Relaxed crystal structures

Er2Zr3Sn4 (P21/c), relaxed in r2SCAN:
{"group": "P2_1/c", "cell": {"a": 7.844, "b": 7.833, "c": 7.629, "beta": 110.57}, "sites": [["Er", "4e", 0.3147, 0.1703, 0.4435], ["Zr", "2a", 0, 0, 0], ["Zr", "4e", 0.2465, 0.6764, 0.2546], ["Sn", "4e", 0.0179, 0.1367, 0.6409], ["Sn", "4e", 0.4174, 0.5335, 0.6532]]}

Er2Zr3Sn4 (P63/mcm), relaxed in r2SCAN:
{"group": "P6_3/mcm", "cell": {"a": 8.904, "c": 6.245}, "sites": [["Er", "4d", "1/3", "2/3", 0], ["Zr", "6g", 0.2719, 0, 0.25], ["Sn", "6g", 0.6139, 0, 0.25], ["Sn", "2b", 0, 0, 0]]}

Er3Zr2Sn4 (P21/c), no spin, relaxed in r2SCAN:
{"group": "P2_1/c", "cell": {"a": 7.93, "b": 7.94, "c": 7.744, "beta": 111.18}, "sites": [["Er", "4e", 0.3112, 0.1722, 0.4427], ["Er", "2a", 0, 0, 0], ["Zr", "4e", 0.2509, 0.6746, 0.2586], ["Sn", "4e", 0.0136, 0.1346, 0.6375], ["Sn", "4e", 0.4232, 0.5371, 0.6617]]}
